Relaxed structures from a DFT study of these cases:
- an O vacancy near the interface of amorphous Al2O3 on amorphous InGaZn4O7
- an O vacancy with added 2 F near the interface of amorphous Al2O3 on amorphous InGaZn4O7

They can include metastable forms and reference structures, such as a clean host or a free molecule. Learned potentials proposed many of the starting structures, and made any amorphous part.

A periodic cell (Al52F2Ga11In11O154Zn44), relaxed in r2SCAN:
274
Lattice="11 0 0 0 11 0 0 0 25.5228" pbc="T T T"
Al 3.608 1.334 0.046
Zn 3.561 4.38 0.061
Zn 0.55 1.32 0.231
O 5.515 3.902 0.188
O 8.556 7.752 0.187
Zn 5.077 8.617 0.337
Al 10.678 4.558 0.362
Zn 2.258 6.951 0.363
Ga 6.6 0.477 0.523
Zn 10.507 7.871 0.495
O 6.962 9.704 0.568
In 7.542 5.803 0.666
O 3.201 8.828 0.779
Zn 8.6 2.266 1.445
O 5.986 7.194 1.412
O 2.983 5.593 1.45
O 3.957 1.841 1.704
O 10.412 1.537 1.848
O 6.846 1.339 2.127
O 7.755 3.946 2.078
O 0.86 7.591 2.114
In 7.726 8.436 2.123
O 10.845 4.454 2.153
In 5.692 3.184 2.284
Zn 4.455 6.512 2.388
Zn 1.345 5.69 2.584
O 8.643 6.569 2.555
Zn 2.362 8.886 2.625
Zn 10.724 10.869 2.804
O 9.531 9.344 2.955
O 1.672 10.665 3.036
Ga 3.045 0.939 3.06
Zn 0.325 2.76 3.18
O 4.865 4.87 3.33
In 8.935 4.803 3.64
Zn 10.487 7.684 3.558
O 3.79 7.902 3.625
O 6.945 9.576 3.654
O 2.159 2.426 3.802
O 4.397 10.97 3.83
Zn 6.302 0.611 3.862
O 5.473 2.503 4.393
O 1.947 5.46 4.449
Zn 5.253 8.955 4.446
Ga 8.642 10.011 4.6
O 10.197 3.356 4.719
In 3.42 3.839 4.678
O 10.28 0.157 4.791
Zn 5.734 5.752 4.836
O 0.922 8.372 4.865
O 9.947 6.298 5.026
Zn 2.603 7.297 5.081
Zn 1.014 10.318 5.242
O 7.559 5.011 5.28
O 7.669 0.437 5.353
O 6.352 7.384 5.57
Zn 4.309 0.538 5.703
In 0.375 4.824 5.75
O 8.922 8.635 5.794
Zn 9.439 1.579 5.908
Ga 8.127 6.859 5.91
O 4.646 4.663 6.101
O 2.454 0.253 6.174
In 6.453 3.243 6.179
O 5.069 9.766 6.21
O 1.848 3.587 6.646
In 10.748 7.954 6.617
O 3.274 7.735 6.831
Zn 6.655 10.801 6.914
O 5.413 1.464 7.045
Zn 1.538 1.659 7.016
O 8.208 2.473 7.136
Zn 5.368 8.158 7.247
O 0.588 6.171 7.42
O 0.781 9.526 7.436
Zn 2.845 9.61 7.401
O 10.721 1.5 7.58
O 8.754 6.894 7.729
Zn 4.688 5.121 7.983
O 6.255 4.042 8.211
Zn 2.362 6.797 8.217
O 6.769 9.611 8.426
Zn 9.713 2.882 8.529
Ga 1.989 3.844 8.51
O 5.602 6.762 8.537
Zn 4.25 1.197 8.576
Zn 0.065 10.861 8.626
Zn 7 2.348 8.777
Zn 7.303 5.632 8.847
O 2.573 2.126 8.875
Zn 10.247 5.736 8.928
O 3.862 10.312 8.92
O 3.121 5.136 9.126
In 8.364 8.509 9.161
O 8.797 4.484 9.333
O 0.401 4.026 9.386
O 9.529 10.156 9.67
O 2.355 7.755 9.83
O 5.702 1.399 9.934
O 8.567 2.058 10.059
Zn 5.702 10.233 10.065
O 10.425 7.17 10.224
O 1.174 10.986 10.246
O 7.531 7.08 10.423
Zn 5.526 7.287 10.394
In 2.851 9.623 10.684
Ga 8.559 0.381 10.793
In 2.157 1.711 10.969
Ga 1.071 7.287 11.027
Ga 8.426 3.701 11.089
Zn 3.471 5.119 11.219
O 4.768 8.851 11.241
O 6.605 3.921 11.344
Zn 0.409 4.436 11.342
O 7.19 10.352 11.328
Ga 5.415 2.488 11.381
Zn 10.79 10.006 11.396
O 3.711 3.196 11.48
Zn 8.981 6.962 11.735
O 3.491 0.323 11.816
O 9.607 4.967 11.825
O 4.939 6.152 11.941
O 1.707 5.798 12.021
O 1.194 8.827 12.024
O 0.726 2.701 12.114
O 9.767 0.442 12.163
O 9.408 8.666 12.624
Zn 6.468 5.318 12.767
O 8.468 2.684 12.868
Zn 4.751 7.863 12.974
Zn 7.748 9.592 13.012
O 5.648 1.641 13.123
Ga 10.195 2.008 13.078
Al 4.123 0.557 13.416
O 7.993 6.246 13.611
Zn 0.015 8.606 13.676
Zn 9.655 5.284 13.782
O 3.03 7.558 13.867
Al 2.012 6.1 13.987
Ga 7.125 2.451 14.098
Zn 1.579 2.747 14.116
Zn 4.321 3.277 14.081
O 6.338 8.359 14.093
O 2.763 4.475 14.202
O 0.216 6.686 14.186
O 0.236 1.268 14.334
O 3.189 1.698 14.268
O 6.178 4.09 14.339
O 10.568 3.754 14.372
O 4.241 10.031 14.372
O 7.25 10.656 14.604
O 1.26 9.631 14.801
Al 2.875 8.936 14.944
Al 7.55 7.336 14.966
Al 5.814 9.807 15.265
Al 0.433 0.039 15.487
O 7.845 1.926 15.733
O 8.999 7.894 15.815
Al 8.223 0.228 15.926
O 1.825 6.032 15.945
O 9.799 10.454 15.931
O 4.37 5.739 16.049
Al 0.188 6.703 16.003
Al 10.783 3.786 16.094
Al 2.979 4.51 16.14
Al 5.916 4.808 16.059
O 1.533 3.329 16.249
O 4.561 3.259 16.175
O 6.82 6.402 16.243
O 5.404 0.196 16.613
O 10.106 5.427 16.553
O 3.13 8.433 16.604
O 6.353 8.91 16.695
O 1.049 0.66 16.912
O 7.435 4.173 16.93
O 0.28 8.148 17.025
Al 9.727 8.996 16.951
Al 4.866 1.806 17.137
O 9.886 2.874 17.232
Al 3.528 6.566 17.44
Al 1.713 2.079 17.508
Al 7.99 2.557 17.513
Al 8.57 5.376 17.523
O 7.863 0.036 17.669
Al 6.486 7.511 17.835
Al 1.817 8.622 17.804
O 3.086 4.785 17.944
O 3.343 1.432 18.022
Al 6.25 10.241 17.968
O 6.183 2.443 18.186
O 5.008 6.74 18.5
O 7.815 6.587 18.557
O 2.376 7.224 18.646
O 9.522 9.431 18.677
O 1.627 10.049 18.764
O 1.137 2.948 18.922
F 4.085 9.755 18.957
Al 2.983 0.089 19.106
O 8.808 1.92 19.086
Al 10.227 3.084 19.091
O 9.172 4.565 19.078
O 6.318 8.884 19.138
Al 9.001 0.161 19.254
F 5.696 0.367 19.33
Al 2.532 4.23 19.504
Al 5.739 3.151 19.723
O 6.431 4.759 20.049
O 3.952 3.143 20.099
O 1.128 5.3 20.073
Al 8.169 5.594 20.149
Al 5.173 6.012 20.112
Al 9.947 8.443 20.064
O 10.62 0.278 20.343
O 0.658 8.314 20.299
Al 1.999 6.975 20.366
Al 5.009 8.754 20.422
O 9.3 6.945 20.491
Al 1.015 10.074 20.513
O 3.562 5.59 20.645
O 7.884 10.863 20.619
O 2.414 0.252 20.755
O 10.54 3.053 20.935
O 3.289 8.319 21.002
Al 6.295 0.44 21.051
O 5.927 2.151 21.173
O 5.81 7.258 21.189
Al 0.574 4.382 21.438
O 5.252 10.1 21.554
Al 10.734 1.477 21.703
O 9.516 9.136 21.665
Al 4.246 2.651 21.834
O 8.35 5.511 22.043
O 2.191 3.766 22.054
O 1.825 6.595 22.173
Al 9.015 7.264 22.214
Al 8.51 10.497 22.251
O 0.898 10.065 22.427
Al 3.276 5.331 22.53
Al 2.338 0.294 22.551
O 9.267 1.165 22.616
O 3.929 1.155 22.73
O 4.699 4.088 22.831
Al 2.974 8.05 22.752
O 6.846 0.351 22.938
O 1.09 1.62 22.912
O 10.781 4.79 22.988
O 7.631 7.909 23.038
Al 5.954 7.24 23.057
O 4.201 6.814 23.19
O 10.416 7.454 23.317
Al 5.019 10.562 23.337
O 7.535 3.375 23.439
Al 8.947 4.566 23.363
Al 10.614 9.26 23.44
O 3.238 9.845 23.479
Al 7.896 1.668 23.593
Al 0.81 6.333 23.686
Al 1.648 3.252 23.782
O 8.965 9.94 23.92
Al 6.022 4.229 24.012
O 5.73 8.9 24.039
O 2.272 5.074 24.12
O 6.513 5.892 24.214
O 1.926 7.863 24.23
Al 7.694 8.873 24.56
O 3.024 2.726 24.767
O 5.037 0.421 25.044
Al 2.106 9.56 25.02
O 0.391 3.138 25.116
O 9.069 4.723 25.146
O 0.285 9.507 25.144
O 7.991 1.435 25.304
O 2.162 0.308 25.516
O 0.345 6.127 25.459

A periodic cell (Al52F2Ga11In11O154Zn44), relaxed in HSE06:
274
Lattice="11 0 0 0 11 0 0 0 25.5228" pbc="T T T"
O 2.24 0.254 0.059
Al 3.652 1.304 0.07
Zn 3.651 4.303 0.14
O 5.59 3.828 0.187
Zn 2.397 6.841 0.23
O 8.627 7.761 0.208
Zn 5.136 8.632 0.337
Al 10.701 4.609 0.416
Ga 6.682 0.478 0.466
Zn 10.582 7.872 0.543
O 7.032 9.705 0.544
In 7.587 5.812 0.671
O 3.245 8.745 0.767
Zn 8.678 2.233 1.411
O 6.019 7.204 1.393
O 3.039 5.573 1.453
O 4.019 1.835 1.713
O 10.495 1.519 1.764
O 6.909 1.304 2.088
O 7.836 3.904 2.067
In 7.77 8.434 2.107
O 10.857 4.509 2.2
O 0.869 7.598 2.173
In 5.8 3.156 2.274
Zn 4.506 6.516 2.385
Zn 1.392 5.722 2.571
O 8.561 6.529 2.554
Zn 2.41 8.855 2.588
Zn 10.743 10.869 2.715
O 9.57 9.33 2.938
Ga 3.084 0.94 3.042
O 1.716 10.642 3.049
Zn 0.348 2.756 3.121
O 4.929 4.854 3.291
In 8.968 4.791 3.632
Zn 10.539 7.718 3.623
O 3.828 7.893 3.632
O 6.991 9.572 3.627
Zn 6.327 0.613 3.848
O 2.2 2.425 3.788
O 4.416 10.994 3.86
O 5.585 2.519 4.354
O 1.996 5.454 4.446
Zn 5.331 8.916 4.438
In 3.476 3.847 4.589
Ga 8.681 10.011 4.577
O 10.304 0.16 4.739
O 10.235 3.347 4.702
Zn 5.798 5.693 4.826
O 0.958 8.389 4.939
O 9.982 6.287 5
Zn 2.636 7.301 5.087
Zn 1.075 10.349 5.066
O 7.706 0.416 5.348
O 7.615 4.991 5.291
O 6.375 7.347 5.553
Zn 4.256 0.42 5.748
In 0.411 4.816 5.713
O 8.965 8.614 5.75
Zn 9.446 1.567 5.892
Ga 8.155 6.848 5.882
O 4.651 4.624 6.063
O 2.392 0.179 6.225
In 6.459 3.204 6.176
O 5.143 9.725 6.191
In 10.758 7.951 6.639
O 1.802 3.568 6.678
O 3.258 7.731 6.858
Zn 6.665 10.808 6.907
O 5.372 1.444 7.015
Zn 1.519 1.649 7.019
O 8.186 2.426 7.149
Zn 5.317 8.117 7.219
O 0.572 6.14 7.405
Zn 2.721 9.566 7.484
O 10.7 1.469 7.589
O 8.746 6.915 7.714
O 0.739 9.38 7.676
Zn 4.674 5.102 7.951
O 6.251 4.039 8.179
Zn 2.328 6.783 8.234
Zn 9.685 2.848 8.539
Ga 1.953 3.832 8.523
O 5.575 6.751 8.533
O 6.782 9.679 8.472
Zn 4.231 1.185 8.567
Zn 0.016 10.853 8.655
Zn 6.987 2.36 8.794
Zn 7.288 5.639 8.817
O 2.558 2.125 8.898
Zn 10.24 5.71 8.915
O 3.833 10.304 8.922
O 3.11 5.11 9.108
In 8.34 8.521 9.118
O 8.775 4.474 9.321
O 0.389 4.011 9.437
O 9.476 10.155 9.72
O 5.667 1.432 9.931
O 2.41 7.71 9.872
O 8.552 2.057 10.096
Zn 5.693 10.26 10.093
O 10.44 7.127 10.217
O 1.165 0.001 10.262
O 7.503 7.105 10.378
Zn 5.488 7.303 10.388
In 2.831 9.628 10.68
Ga 8.541 0.388 10.855
In 2.145 1.717 10.972
Ga 1.073 7.275 11.014
Ga 8.398 3.709 11.084
Zn 3.443 5.132 11.209
O 6.583 3.927 11.345
O 4.742 8.868 11.252
Ga 5.393 2.498 11.386
Zn 0.373 4.432 11.391
Zn 10.779 10.004 11.369
O 7.117 10.471 11.419
O 3.693 3.211 11.511
Zn 8.956 6.959 11.665
O 3.476 0.338 11.812
O 9.559 4.972 11.829
O 4.889 6.185 11.953
O 1.167 8.813 11.993
O 1.678 5.81 12.059
O 9.79 0.441 12.195
O 0.714 2.677 12.152
O 9.322 8.665 12.551
Zn 6.434 5.345 12.746
O 8.443 2.682 12.893
Zn 4.646 7.891 12.992
Zn 7.672 9.567 13.02
Ga 10.159 2.011 13.095
O 5.613 1.681 13.152
Al 4.091 0.595 13.412
O 7.932 6.292 13.609
Zn 10.893 8.585 13.613
Zn 9.59 5.356 13.783
Zn 4.308 3.3 14.037
Al 1.967 6.145 14.007
O 2.958 7.632 13.994
Ga 7.108 2.47 14.129
Zn 1.538 2.798 14.089
O 6.241 8.354 14.108
O 3.13 1.738 14.231
O 2.783 4.54 14.198
O 0.176 6.735 14.221
O 10.574 3.875 14.333
O 6.193 4.127 14.322
O 4.163 10.075 14.369
O 0.055 1.438 14.537
O 1.075 9.743 14.599
O 7.243 10.575 14.654
Al 2.688 9.105 14.912
Al 7.463 7.351 14.97
Al 5.747 9.797 15.275
Al 0.335 0.06 15.472
O 7.778 1.883 15.775
O 8.885 7.984 15.783
O 1.79 6.018 15.947
Al 8.12 0.176 16.015
Al 10.738 3.786 16.05
Al 0.179 6.681 16.027
O 4.626 3.32 16.11
Al 2.937 4.538 16.077
Al 5.917 4.802 16.051
O 4.346 5.758 16.149
O 9.777 10.521 16.108
O 1.496 3.346 16.189
O 6.799 6.399 16.27
O 5.393 0.249 16.515
O 10.072 5.427 16.556
O 6.1 8.848 16.738
O 2.675 9.168 16.661
O 1.355 0.559 16.762
O 7.453 4.175 16.902
Al 9.641 8.968 16.976
Al 4.932 1.872 17.071
O 0.184 8.081 17.097
O 9.901 2.841 17.206
Al 1.749 2.121 17.427
Al 7.989 2.573 17.509
Al 8.571 5.354 17.552
Al 2.825 10.745 17.582
Al 3.68 6.228 17.712
O 7.719 10.862 17.708
O 3.366 1.471 17.754
O 3.057 4.591 17.946
Al 6.47 7.468 17.875
Al 6.006 10.193 18.014
Al 1.584 8.54 18.121
O 6.19 2.47 18.189
F 4.201 9.995 18.405
O 5.142 6.501 18.613
O 7.843 6.565 18.595
O 2.531 7.172 18.604
O 9.434 9.323 18.686
O 1.762 10.143 18.835
O 1.108 2.876 18.851
O 8.79 1.829 19.009
Al 10.219 2.985 19.087
O 9.181 4.486 19.075
Al 8.888 0.053 19.236
O 6.182 8.799 19.182
F 5.745 0.374 19.393
Al 2.483 4.01 19.487
Al 5.748 3.078 19.771
O 0.766 8.313 19.997
Al 10.011 8.4 20.05
O 3.951 3.121 20.113
O 6.519 4.657 20.143
O 1.24 5.194 20.1
Al 8.249 5.539 20.179
O 10.462 0.122 20.271
Al 5.293 5.908 20.27
Al 2.155 6.866 20.375
Al 1.049 10.227 20.447
O 9.435 6.862 20.494
Al 5.091 8.671 20.579
O 7.846 10.77 20.639
O 3.64 5.599 20.729
O 10.636 2.952 20.912
O 3.345 8.304 20.98
Al 6.294 0.409 21.102
O 1.723 0.77 21.059
O 5.886 2.112 21.23
O 5.896 7.197 21.291
Al 0.626 4.29 21.467
Al 10.977 1.34 21.627
O 9.547 9.033 21.647
O 5.258 10.068 21.613
Al 4.177 2.612 21.86
O 2.224 3.66 22.129
O 8.405 5.488 22.052
O 1.844 6.594 22.158
Al 9.053 7.242 22.208
Al 8.629 10.483 22.196
O 0.943 9.907 22.412
O 9.389 1.12 22.54
Al 3.33 5.319 22.582
Al 2.247 0.313 22.687
O 3.886 1.095 22.732
Al 2.968 8.066 22.748
O 4.727 4.055 22.848
O 6.908 0.345 22.943
O 10.833 4.744 22.993
Al 5.992 7.215 23.148
O 7.684 7.838 23.102
O 4.213 6.836 23.223
O 1 1.55 23.336
O 10.437 7.399 23.329
O 7.62 3.344 23.435
Al 9.001 4.554 23.38
Al 5.02 10.548 23.365
Al 8.02 1.629 23.536
Al 10.672 9.187 23.464
O 3.249 9.819 23.509
Al 0.829 6.309 23.683
Al 1.673 3.264 23.891
O 9.038 9.912 23.878
Al 6.082 4.163 24.01
O 5.772 8.89 24.045
O 2.323 5.087 24.137
O 6.523 5.837 24.249
O 1.923 7.851 24.212
Al 7.773 8.87 24.559
O 3.083 2.71 24.803
O 5.082 0.407 25.046
Al 2.15 9.525 25.05
O 0.483 3.233 25.246
O 9.114 4.754 25.151
O 0.33 9.504 25.158
O 8.089 1.409 25.258
Zn 0.548 1.281 25.484
O 0.405 6.143 25.476

A periodic cell (Al52F2Ga11In11O154Zn44), relaxed in HSE06:
274
Lattice="11 0 0 0 11 0 0 0 25.5228" pbc="T T T"
Al 3.614 1.327 0.029
Zn 3.573 4.372 0.052
Zn 0.56 1.333 0.203
O 5.524 3.893 0.18
O 8.569 7.763 0.183
Al 10.694 4.569 0.34
Zn 2.269 6.952 0.333
Zn 5.088 8.62 0.319
Ga 6.609 0.476 0.503
Zn 10.523 7.878 0.478
O 6.971 9.706 0.552
In 7.563 5.818 0.658
O 3.203 8.826 0.753
Zn 8.61 2.256 1.432
O 2.999 5.606 1.428
O 5.995 7.203 1.394
O 3.967 1.832 1.686
O 10.433 1.538 1.834
O 6.85 1.334 2.106
O 7.777 3.939 2.07
O 10.872 4.464 2.123
O 0.865 7.594 2.115
In 7.735 8.438 2.105
In 5.724 3.186 2.268
Zn 4.467 6.519 2.374
O 8.6 6.553 2.535
Zn 1.364 5.696 2.565
Zn 2.376 8.892 2.596
Zn 10.725 10.874 2.792
O 9.535 9.34 2.942
Ga 3.059 0.951 3.049
O 1.686 10.672 3.038
Zn 0.334 2.782 3.163
O 4.877 4.87 3.305
In 8.935 4.81 3.632
Zn 10.509 7.706 3.567
O 3.797 7.91 3.616
O 6.958 9.575 3.627
O 4.401 0.005 3.849
O 2.185 2.444 3.788
Zn 6.304 0.636 3.862
O 5.539 2.536 4.364
O 1.962 5.463 4.441
Zn 5.286 8.941 4.436
In 3.44 3.858 4.635
Ga 8.639 10.001 4.584
O 10.211 3.389 4.694
O 10.273 0.151 4.777
Zn 5.761 5.713 4.83
O 0.927 8.379 4.884
O 9.958 6.3 5
Zn 2.612 7.313 5.076
Zn 1.017 10.325 5.201
O 7.583 5.009 5.283
O 7.674 0.417 5.351
O 6.35 7.364 5.555
Zn 4.261 0.469 5.735
In 0.388 4.835 5.728
O 8.929 8.619 5.765
Zn 9.421 1.544 5.929
Ga 8.126 6.856 5.896
O 4.642 4.64 6.083
O 2.408 0.228 6.209
In 6.445 3.221 6.183
O 5.098 9.742 6.195
In 10.738 7.946 6.608
O 1.809 3.591 6.667
O 3.249 7.736 6.846
Zn 6.637 10.808 6.913
O 5.376 1.459 7.025
Zn 1.52 1.669 7.033
O 8.184 2.452 7.143
Zn 5.324 8.132 7.225
O 0.562 6.167 7.407
O 0.737 9.479 7.493
Zn 2.764 9.591 7.459
O 10.701 1.481 7.593
O 8.742 6.913 7.719
Zn 4.685 5.122 7.97
O 6.254 4.048 8.191
Zn 2.328 6.792 8.232
Zn 9.698 2.868 8.544
Ga 1.971 3.844 8.522
O 5.604 6.762 8.535
O 6.769 9.658 8.453
Zn 4.239 1.195 8.583
Zn 0.041 10.847 8.649
Zn 6.992 2.372 8.802
Zn 7.307 5.636 8.832
O 2.557 2.13 8.889
Zn 10.246 5.732 8.946
O 3.837 10.313 8.925
O 3.116 5.131 9.111
In 8.331 8.519 9.13
O 8.787 4.48 9.343
O 0.393 4.03 9.407
O 9.503 10.134 9.689
O 2.362 7.756 9.845
O 5.687 1.414 9.939
O 8.559 2.056 10.079
Zn 5.703 10.25 10.092
O 10.459 7.135 10.26
O 1.175 10.979 10.258
O 7.543 7.103 10.41
Zn 5.533 7.287 10.397
In 2.851 9.624 10.693
Ga 8.558 0.378 10.808
In 2.154 1.7 10.977
Ga 8.423 3.697 11.105
Ga 1.098 7.278 11.054
Zn 3.48 5.109 11.236
O 4.764 8.852 11.238
Ga 5.406 2.479 11.402
O 6.607 3.9 11.373
Zn 0.403 4.432 11.37
Zn 10.781 9.975 11.391
O 7.173 10.4 11.376
O 3.705 3.186 11.473
Zn 8.99 6.973 11.726
O 3.487 0.322 11.827
O 9.595 4.957 11.843
O 4.951 6.155 11.946
O 1.719 5.789 12.043
O 1.205 8.824 12.034
O 0.727 2.685 12.121
O 9.785 0.435 12.153
O 9.418 8.668 12.638
Zn 6.468 5.309 12.79
O 8.481 2.672 12.897
Zn 4.75 7.87 12.977
Zn 7.757 9.597 13.029
O 5.637 1.649 13.147
Ga 10.202 1.984 13.076
Al 4.113 0.559 13.428
O 7.99 6.255 13.627
Zn 0.031 8.606 13.691
Zn 9.657 5.295 13.797
O 3.034 7.565 13.887
Al 2.027 6.102 14.014
Ga 7.132 2.444 14.119
Zn 1.567 2.759 14.132
Zn 4.322 3.261 14.124
O 6.339 8.37 14.101
O 2.776 4.479 14.226
O 0.235 6.695 14.213
O 3.171 1.698 14.265
O 0.21 1.285 14.372
O 10.601 3.787 14.389
O 6.184 4.079 14.361
O 4.241 10.04 14.39
O 7.258 10.658 14.627
O 1.266 9.651 14.818
Al 7.542 7.344 14.98
Al 2.875 8.944 14.961
Al 5.818 9.812 15.275
Al 0.437 0.053 15.513
O 7.847 1.919 15.76
O 8.977 7.913 15.835
Al 8.222 0.222 15.953
O 1.842 6.034 15.969
Al 0.21 6.702 16.023
O 9.807 10.463 15.957
Al 10.8 3.805 16.107
Al 5.923 4.81 16.071
O 4.375 5.729 16.066
O 4.567 3.252 16.196
Al 2.989 4.507 16.158
O 6.806 6.408 16.247
O 1.543 3.337 16.268
O 5.414 0.203 16.628
O 10.117 5.444 16.572
O 3.124 8.431 16.615
O 6.328 8.905 16.704
O 1.065 0.674 16.931
O 7.447 4.185 16.931
O 0.279 8.151 17.03
Al 9.725 8.999 16.962
Al 4.882 1.807 17.164
O 9.894 2.907 17.241
Al 3.527 6.56 17.448
Al 1.726 2.092 17.523
Al 8.005 2.576 17.518
Al 8.586 5.372 17.541
O 7.867 10.998 17.685
Al 6.482 7.503 17.834
Al 1.816 8.615 17.811
O 3.352 1.438 18.037
O 3.095 4.781 17.959
Al 6.246 10.231 17.976
O 6.199 2.459 18.2
O 5.006 6.739 18.507
O 7.812 6.58 18.558
O 2.372 7.217 18.649
O 9.54 9.428 18.689
O 1.628 10.041 18.767
O 1.144 2.954 18.935
F 4.094 9.774 18.955
Al 2.976 0.087 19.101
O 8.829 1.907 19.065
Al 10.236 3.085 19.095
O 9.169 4.561 19.095
O 6.316 8.874 19.141
Al 9.006 0.151 19.253
F 5.719 0.371 19.332
Al 2.544 4.233 19.519
Al 5.748 3.158 19.736
O 3.966 3.148 20.11
O 6.434 4.766 20.061
O 1.137 5.299 20.08
Al 5.177 6.018 20.116
Al 9.959 8.446 20.073
Al 8.167 5.601 20.152
O 10.624 0.274 20.345
O 0.668 8.313 20.308
Al 2.009 6.971 20.368
Al 5.019 8.753 20.425
O 9.289 6.958 20.489
Al 1.018 10.074 20.515
O 3.57 5.589 20.649
O 7.896 10.864 20.623
O 2.412 0.251 20.749
O 10.546 3.047 20.936
O 3.304 8.314 20.995
Al 6.307 0.441 21.051
O 5.937 2.152 21.177
O 5.817 7.259 21.193
Al 0.583 4.375 21.435
O 5.263 10.103 21.549
Al 10.745 1.472 21.7
O 9.528 9.139 21.671
Al 4.26 2.652 21.838
O 2.199 3.768 22.049
O 8.361 5.516 22.041
O 1.839 6.593 22.167
Al 9.02 7.266 22.213
Al 8.525 10.504 22.25
O 0.902 10.076 22.424
Al 2.344 0.297 22.541
Al 3.283 5.33 22.527
O 9.28 1.167 22.615
O 3.934 1.154 22.723
Al 2.989 8.046 22.741
O 4.707 4.084 22.838
O 6.858 0.355 22.931
O 1.1 1.624 22.903
O 10.789 4.795 22.978
O 7.64 7.904 23.042
Al 5.963 7.239 23.056
O 4.212 6.81 23.188
O 10.425 7.453 23.305
Al 5.024 10.56 23.326
O 7.552 3.381 23.438
Al 8.958 4.575 23.36
Al 10.622 9.257 23.425
O 3.246 9.845 23.462
Al 7.905 1.672 23.581
Al 0.819 6.334 23.669
Al 1.658 3.257 23.771
O 8.975 9.94 23.913
Al 6.036 4.231 24.012
O 5.737 8.902 24.024
O 2.281 5.075 24.111
O 6.524 5.891 24.218
O 1.932 7.869 24.205
Al 7.706 8.876 24.552
O 3.019 2.722 24.766
O 5.044 0.417 25.03
Al 2.111 9.562 24.993
O 0.394 3.147 25.093
O 9.082 4.74 25.137
O 0.295 9.504 25.125
O 7.995 1.435 25.288
O 0.36 6.137 25.441
O 2.168 0.305 25.498
